Relaxed structures from a DFT study of these cases:
- a 2-atom Ru cluster on β-Si3N4(0001) with 6.0 Si-H and 6.0 NH per nm²
- a single Ru adatom on β-Si3N4(0001) with 6.0 Si-H and 6.0 NH per nm²
- a 3-atom Ru cluster on β-Si3N4(0001) with 6.0 Si-H and 6.0 NH per nm²

They can include metastable forms and reference structures, such as a clean host or a free molecule. Learned potentials proposed many of the starting structures, and made any amorphous part.

A slab (H36N60Ru2Si45, net moment 2 μB), relaxed in rev-vdW-DF2 with the first 60 atoms held:
143
Lattice="13.1581 0 0 -6.5791 11.3953 0 0 0 26.7" pbc="T T F"
H 10.907 0.976 2
H 6.859 1.36 2
H 1.971 1.461 2
H 4.328 4.775 2
H 0.28 5.159 2
H 8.55 5.26 2
H -2.251 8.573 2
H 6.859 8.957 2
H 1.971 9.058 2
H 4.547 1.866 2.36
H -0.658 2.726 2.36
H 9.269 3.005 2.36
H -2.032 5.664 2.36
H 5.922 6.525 2.36
H 2.69 6.803 2.36
H 4.547 9.463 2.36
H -0.657 10.323 2.36
H -3.889 10.601 2.36
N 8.772 0 3.197
Si 10.487 0.212 3.197
Si 7.731 1.379 3.197
Si 1.52 2.207 3.197
N -0.204 2.392 3.197
N 4.609 2.426 3.197
N 8.752 2.779 3.197
N 2.193 3.798 3.197
Si 3.908 4.011 3.197
Si 1.152 5.177 3.197
Si 8.099 6.006 3.197
N -1.97 6.225 3.197
N 6.376 6.19 3.197
N 2.173 6.577 3.197
N -4.386 7.597 3.197
Si -2.672 7.809 3.197
Si 7.731 8.975 3.197
Si 1.52 9.804 3.197
N -0.204 9.989 3.197
N 4.609 10.023 3.197
N -4.406 10.375 3.197
N 4.386 0 4.649
N 10.985 1.02 4.649
N 1.97 1.372 4.649
N 6.782 1.406 4.649
Si 5.059 1.591 4.649
Si -1.152 2.42 4.649
Si 9.251 3.586 4.649
N -2.193 3.798 4.649
N 4.406 4.818 4.649
N 0.203 5.205 4.649
N 8.549 5.171 4.649
Si -1.52 5.39 4.649
Si 5.427 6.218 4.649
Si 2.672 7.384 4.649
N 4.386 7.597 4.649
N -2.173 8.617 4.649
N 1.97 8.969 4.649
N 6.782 9.003 4.649
Si 5.059 9.188 4.649
Si -1.152 10.017 4.649
Si -3.908 11.183 4.649
Si 10.495 0.201 6.105
Si 7.741 1.383 6.104
Si 1.502 2.2 6.119
N -0.228 2.401 6.111
N 4.626 2.419 6.114
N 8.751 2.798 6.117
N 2.19 3.791 6.131
Si 3.907 4.004 6.112
Si 1.149 5.175 6.112
Si 8.078 6.007 6.114
N -1.966 6.217 6.111
N 6.345 6.196 6.127
N 2.181 6.583 6.113
N 8.765 7.596 6.132
Si -2.675 7.804 6.105
Si 7.742 8.992 6.115
Si 1.522 9.794 6.111
N -0.207 9.97 6.11
N 4.612 10 6.123
N -4.368 10.377 6.102
N 2.199 11.388 6.129
Si -3.868 11.225 7.544
N 4.43 0.01 7.643
N 10.98 1.008 7.56
N 1.925 1.351 7.559
N 6.816 1.384 7.56
Si 5.101 1.606 7.582
Si -1.18 2.437 7.573
Si 9.21 3.616 7.594
N 4.371 4.8 7.577
N 0.201 5.172 7.557
N 8.524 5.207 7.581
Si -1.516 5.393 7.583
Si 5.409 6.187 7.612
Si 2.652 7.357 7.603
N -2.199 8.612 7.562
N 1.985 8.969 7.572
N 6.817 9.062 7.579
Si 5.1 9.182 7.59
Si -1.147 9.992 7.573
N 10.928 3.813 7.667
N 4.381 7.601 7.73
Si 10.461 0.291 9.043
N -0.209 2.466 8.969
N 4.639 2.467 8.997
N 8.714 2.731 8.996
N 6.405 6.178 9.017
N -2.019 6.273 8.985
N 2.127 6.45 8.979
Si -2.704 7.843 9.048
Si 1.538 9.767 9.047
N -0.163 9.954 8.995
N -4.2 10.344 9.009
Si 7.699 1.343 9.053
Si 1.463 2.03 9.148
Si 3.863 4.005 9.063
Si 1.1 5.04 9.055
Si 8.117 6.039 9.068
Si 7.689 9.091 9.135
N 4.642 10.073 9.078
N 2.169 3.675 9.232
N 8.729 7.663 9.24
N 2.194 11.369 9.203
H -3.316 10.073 9.447
H 4.081 9.426 9.654
H 4.56 1.88 9.829
H -0.71 2.586 9.849
H -2.048 5.707 9.834
H 2.665 6.655 9.823
H -0.623 10.309 9.834
H 9.163 3.04 9.859
H 5.94 6.536 9.852
H 10.947 1.07 10.214
H 6.784 1.344 10.223
H 4.337 4.816 10.219
H 0.171 5.125 10.212
H 8.586 5.222 10.221
H -2.197 8.647 10.2
H 2.024 8.954 10.202
Ru 6.36 10.331 10.532
Ru 1.603 0.253 10.688
H 7.238 9.914 11.841
H 1.247 1.315 11.879

A slab (H36N60Ru3Si45, net moment 6 μB), relaxed in r2SCAN+rVV10 with the first 60 atoms held:
144
Lattice="13.1581 0 0 -6.5791 11.3953 0 0 0 26.7" pbc="T T F"
H 10.907 0.976 2
H 6.859 1.36 2
H 1.971 1.461 2
H 4.328 4.775 2
H 0.28 5.159 2
H 8.55 5.26 2
H -2.251 8.573 2
H 6.859 8.957 2
H 1.971 9.058 2
H 4.547 1.866 2.36
H -0.658 2.726 2.36
H 9.269 3.005 2.36
H -2.032 5.664 2.36
H 5.922 6.525 2.36
H 2.69 6.803 2.36
H 4.547 9.463 2.36
H -0.657 10.323 2.36
H -3.889 10.601 2.36
N 8.772 0 3.197
Si 10.487 0.212 3.197
Si 7.731 1.379 3.197
Si 1.52 2.207 3.197
N -0.204 2.392 3.197
N 4.609 2.426 3.197
N 8.752 2.779 3.197
N 2.193 3.798 3.197
Si 3.908 4.011 3.197
Si 1.152 5.177 3.197
Si 8.099 6.006 3.197
N -1.97 6.225 3.197
N 6.376 6.19 3.197
N 2.173 6.577 3.197
N -4.386 7.597 3.197
Si -2.672 7.809 3.197
Si 7.731 8.975 3.197
Si 1.52 9.804 3.197
N -0.204 9.989 3.197
N 4.609 10.023 3.197
N -4.406 10.375 3.197
N 4.386 0 4.649
N 10.985 1.02 4.649
N 1.97 1.372 4.649
N 6.782 1.406 4.649
Si 5.059 1.591 4.649
Si -1.152 2.42 4.649
Si 9.251 3.586 4.649
N -2.193 3.798 4.649
N 4.406 4.818 4.649
N 0.203 5.205 4.649
N 8.549 5.171 4.649
Si -1.52 5.39 4.649
Si 5.427 6.218 4.649
Si 2.672 7.384 4.649
N 4.386 7.597 4.649
N -2.173 8.617 4.649
N 1.97 8.969 4.649
N 6.782 9.003 4.649
Si 5.059 9.188 4.649
Si -1.152 10.017 4.649
Si -3.908 11.183 4.649
N 8.78 0.002 6.115
Si 10.499 0.191 6.104
Si 7.749 1.389 6.096
Si 1.492 2.21 6.101
N -0.229 2.416 6.1
N 4.626 2.41 6.109
N 8.756 2.803 6.108
N 2.19 3.791 6.118
Si 3.908 3.991 6.097
Si 1.155 5.175 6.095
Si 8.081 6.015 6.096
N -1.959 6.226 6.099
N 6.353 6.182 6.108
N 2.17 6.585 6.099
N 8.767 7.602 6.115
Si -2.675 7.808 6.094
Si 7.744 8.995 6.102
Si 1.521 9.809 6.094
N -0.208 9.981 6.099
N 4.603 9.99 6.101
N -4.375 10.386 6.101
N 11.024 0.975 7.544
N 1.906 1.361 7.545
N 6.827 1.392 7.55
Si -1.21 2.419 7.541
N 0.207 5.181 7.541
N -2.199 8.63 7.54
N 1.993 8.984 7.539
Si 5.09 9.141 7.541
N 6.804 9.055 7.543
Si -3.88 11.233 7.537
Si 5.115 1.599 7.575
Si 9.216 3.628 7.575
N 10.939 3.821 7.649
N 4.372 4.787 7.551
N 8.538 5.215 7.55
Si -1.513 5.403 7.56
Si 5.408 6.168 7.576
Si 2.659 7.384 7.559
Si -1.143 10.005 7.56
N 4.416 0.012 7.651
N 4.382 7.565 7.651
N -2.014 6.291 8.948
N 2.145 6.503 8.947
N -0.122 9.996 8.947
Si 7.762 1.341 9.022
N -0.252 2.518 8.995
N 4.609 2.462 8.966
N 8.72 2.759 8.966
Si 3.868 4.004 9.025
Si 1.139 5.12 9.006
Si 8.116 6.047 9.023
N 6.409 6.173 8.967
Si -2.715 7.852 9.005
Si 1.582 9.823 9.004
N 4.555 9.927 9.006
N -4.296 10.372 8.999
Si 10.612 0.256 9.117
Si 1.488 2.094 9.098
Si 7.636 9.054 9.107
N 8.859 0.003 9.176
N 2.158 3.723 9.187
N 8.728 7.667 9.177
H -0.453 3.405 9.45
H 3.897 9.307 9.475
H -3.43 10.121 9.473
H 4.51 1.882 9.79
H 9.294 2.941 9.781
H -2.114 5.722 9.78
H 5.962 6.571 9.785
H 2.682 6.708 9.781
H -0.566 10.357 9.782
H -2.221 8.661 10.149
H 2.028 8.987 10.149
H 6.833 1.331 10.173
H 4.324 4.81 10.178
H 0.196 5.151 10.153
H 8.588 5.249 10.175
Ru 1.385 0.217 10.6
Ru 12.206 1.128 10.587
Ru 6.108 10.043 10.586
H 0.849 1.444 11.611
H 11.499 0.195 11.756
H 7.282 9.974 11.778

A slab (H36N60Ru3Si45, net moment 6 μB), relaxed in PBEsol with the first 60 atoms held:
144
Lattice="13.1581 0 0 -6.5791 11.3953 0 0 0 26.7" pbc="T T F"
H 10.907 0.976 2
H 6.859 1.36 2
H 1.971 1.461 2
H 4.328 4.775 2
H 0.28 5.159 2
H 8.55 5.26 2
H -2.251 8.573 2
H 6.859 8.957 2
H 1.971 9.058 2
H 4.547 1.866 2.36
H -0.658 2.726 2.36
H 9.269 3.005 2.36
H -2.032 5.664 2.36
H 5.922 6.525 2.36
H 2.69 6.803 2.36
H 4.547 9.463 2.36
H -0.657 10.323 2.36
H -3.889 10.601 2.36
N 8.772 0 3.197
Si 10.487 0.212 3.197
Si 7.731 1.379 3.197
Si 1.52 2.207 3.197
N -0.204 2.392 3.197
N 4.609 2.426 3.197
N 8.752 2.779 3.197
N 2.193 3.798 3.197
Si 3.908 4.011 3.197
Si 1.152 5.177 3.197
Si 8.099 6.006 3.197
N -1.97 6.225 3.197
N 6.376 6.19 3.197
N 2.173 6.577 3.197
N -4.386 7.597 3.197
Si -2.672 7.809 3.197
Si 7.731 8.975 3.197
Si 1.52 9.804 3.197
N -0.204 9.989 3.197
N 4.609 10.023 3.197
N -4.406 10.375 3.197
N 4.386 0 4.649
N 10.985 1.02 4.649
N 1.97 1.372 4.649
N 6.782 1.406 4.649
Si 5.059 1.591 4.649
Si -1.152 2.42 4.649
Si 9.251 3.586 4.649
N -2.193 3.798 4.649
N 4.406 4.818 4.649
N 0.203 5.205 4.649
N 8.549 5.171 4.649
Si -1.52 5.39 4.649
Si 5.427 6.218 4.649
Si 2.672 7.384 4.649
N 4.386 7.597 4.649
N -2.173 8.617 4.649
N 1.97 8.969 4.649
N 6.782 9.003 4.649
Si 5.059 9.188 4.649
Si -1.152 10.017 4.649
Si -3.908 11.183 4.649
N 8.779 0.002 6.126
Si 10.498 0.198 6.111
Si 7.744 1.389 6.103
Si 1.497 2.205 6.109
N -0.228 2.42 6.107
N 4.624 2.41 6.114
N 8.758 2.801 6.113
N 2.191 3.79 6.129
Si 3.909 3.995 6.104
Si 1.15 5.171 6.101
Si 8.084 6.011 6.104
N -1.964 6.226 6.104
N 6.354 6.186 6.114
N 2.17 6.581 6.103
N 8.766 7.602 6.129
Si -2.676 7.813 6.101
Si 7.74 8.994 6.109
Si 1.526 9.806 6.101
N -0.205 9.981 6.104
N 4.598 9.991 6.108
N -4.371 10.381 6.106
N 1.996 8.978 7.549
N 11.024 0.978 7.555
N 1.906 1.355 7.556
N 6.824 1.401 7.561
Si 5.107 1.607 7.589
Si -1.202 2.422 7.558
Si 9.214 3.617 7.591
N 4.38 4.786 7.563
N 0.2 5.181 7.55
N 8.533 5.209 7.564
Si -1.524 5.407 7.573
Si 5.417 6.17 7.591
Si 2.658 7.371 7.573
N -2.194 8.632 7.551
Si 5.082 9.144 7.553
N 6.802 9.065 7.558
Si -1.133 10.01 7.573
Si -3.877 11.225 7.55
N 4.421 0.013 7.669
N 10.938 3.821 7.671
N 4.381 7.564 7.673
Si 7.753 1.335 9.04
N -0.258 2.503 9.034
N 4.601 2.461 8.992
N 8.726 2.752 8.993
Si 3.861 4.011 9.042
Si 1.127 5.106 9.021
Si 8.123 6.043 9.043
N 6.41 6.181 8.993
N -2.028 6.292 8.97
N 2.145 6.491 8.969
Si -2.719 7.864 9.022
Si 1.593 9.817 9.02
N 4.557 9.931 9.033
N -0.116 9.999 8.97
N -4.275 10.359 9.024
Si 10.615 0.275 9.138
Si 1.498 2.068 9.13
Si 7.625 9.061 9.128
N 8.861 0.002 9.205
N 2.151 3.714 9.215
N 8.722 7.673 9.216
H -0.439 3.417 9.478
H 3.871 9.31 9.492
H -3.39 10.066 9.468
H 4.414 1.846 9.789
H 9.361 2.884 9.786
H -2.171 5.701 9.793
H 5.969 6.64 9.795
H 2.722 6.667 9.794
H -0.554 10.42 9.793
H 6.802 1.321 10.19
H 4.325 4.84 10.193
H 0.153 5.134 10.161
H 8.607 5.227 10.194
H -2.209 8.696 10.162
H 2.065 8.96 10.158
Ru 1.407 0.183 10.575
Ru 12.214 1.123 10.594
Ru 6.063 10.097 10.59
H 0.874 1.447 11.554
H -5.809 10.063 11.71
H 11.555 0.173 11.793

A slab (H36N60Ru3Si45, net moment 6 μB), relaxed in rev-vdW-DF2 with the first 60 atoms held:
144
Lattice="13.1581 0 0 -6.5791 11.3953 0 0 0 26.7" pbc="T T F"
H 10.907 0.976 2
H 6.859 1.36 2
H 1.971 1.461 2
H 4.328 4.775 2
H 0.28 5.159 2
H 8.55 5.26 2
H -2.251 8.573 2
H 6.859 8.957 2
H 1.971 9.058 2
H 4.547 1.866 2.36
H -0.658 2.726 2.36
H 9.269 3.005 2.36
H -2.032 5.664 2.36
H 5.922 6.525 2.36
H 2.69 6.803 2.36
H 4.547 9.463 2.36
H -0.657 10.323 2.36
H -3.889 10.601 2.36
N 8.772 0 3.197
Si 10.487 0.212 3.197
Si 7.731 1.379 3.197
Si 1.52 2.207 3.197
N -0.204 2.392 3.197
N 4.609 2.426 3.197
N 8.752 2.779 3.197
N 2.193 3.798 3.197
Si 3.908 4.011 3.197
Si 1.152 5.177 3.197
Si 8.099 6.006 3.197
N -1.97 6.225 3.197
N 6.376 6.19 3.197
N 2.173 6.577 3.197
N -4.386 7.597 3.197
Si -2.672 7.809 3.197
Si 7.731 8.975 3.197
Si 1.52 9.804 3.197
N -0.204 9.989 3.197
N 4.609 10.023 3.197
N -4.406 10.375 3.197
N 4.386 0 4.649
N 10.985 1.02 4.649
N 1.97 1.372 4.649
N 6.782 1.406 4.649
Si 5.059 1.591 4.649
Si -1.152 2.42 4.649
Si 9.251 3.586 4.649
N -2.193 3.798 4.649
N 4.406 4.818 4.649
N 0.203 5.205 4.649
N 8.549 5.171 4.649
Si -1.52 5.39 4.649
Si 5.427 6.218 4.649
Si 2.672 7.384 4.649
N 4.386 7.597 4.649
N -2.173 8.617 4.649
N 1.97 8.969 4.649
N 6.782 9.003 4.649
Si 5.059 9.188 4.649
Si -1.152 10.017 4.649
Si -3.908 11.183 4.649
N 8.78 0.002 6.129
Si 10.501 0.197 6.117
Si 7.742 1.389 6.11
Si 1.495 2.203 6.116
N -0.23 2.417 6.112
N 4.626 2.41 6.119
N 8.757 2.803 6.119
N 2.19 3.789 6.133
Si 3.911 3.995 6.111
Si 1.15 5.173 6.108
Si 8.084 6.01 6.111
N -1.961 6.225 6.11
N 6.352 6.184 6.12
N 2.171 6.584 6.11
N 8.766 7.602 6.132
Si -2.674 7.813 6.108
Si 7.739 8.996 6.116
Si 1.524 9.805 6.108
N -0.208 9.979 6.11
N 4.602 9.99 6.112
N -4.372 10.385 6.112
N 11.026 0.971 7.57
N 1.899 1.357 7.57
N 6.827 1.399 7.576
Si 5.11 1.606 7.598
Si -1.201 2.418 7.568
Si 9.214 3.62 7.6
N 4.376 4.784 7.577
N 0.206 5.182 7.565
N 8.533 5.212 7.578
Si -1.518 5.405 7.582
Si 5.415 6.169 7.6
Si 2.657 7.377 7.582
N -2.196 8.626 7.566
N 1.991 8.982 7.565
Si 5.086 9.148 7.564
N 6.806 9.071 7.572
Si -1.137 10.005 7.582
Si -3.881 11.227 7.561
N 4.418 0.012 7.671
N 10.939 3.819 7.672
N 4.382 7.567 7.674
N -0.262 2.499 9.049
N 4.605 2.458 9.006
N 8.725 2.758 9.008
Si 1.129 5.118 9.046
N 6.406 6.176 9.007
N -2.016 6.284 8.987
N 2.146 6.504 8.985
Si -2.708 7.856 9.047
Si 1.582 9.812 9.045
N 4.561 9.931 9.047
N -0.128 9.992 8.987
N -4.278 10.366 9.041
Si 7.75 1.342 9.064
Si 1.496 2.076 9.148
Si 3.868 4.01 9.065
Si 8.119 6.037 9.067
Si 7.633 9.056 9.146
N 8.853 0 9.217
Si 10.607 0.269 9.157
N 2.153 3.721 9.226
N 8.729 7.666 9.228
H -0.463 3.398 9.506
H 3.903 9.3 9.524
H -3.397 10.097 9.498
H 4.469 1.855 9.821
H 9.324 2.93 9.819
H -2.121 5.702 9.82
H 5.95 6.586 9.826
H 2.695 6.71 9.822
H -0.578 10.373 9.821
H 6.811 1.333 10.217
H 4.329 4.826 10.219
H 0.173 5.151 10.194
H 8.594 5.229 10.221
H -2.204 8.67 10.194
H 2.039 8.968 10.191
Ru 1.418 0.212 10.633
Ru 12.186 1.121 10.649
Ru 6.083 10.082 10.644
H 0.903 1.463 11.636
H 7.342 10.021 11.784
H 11.522 0.186 11.864
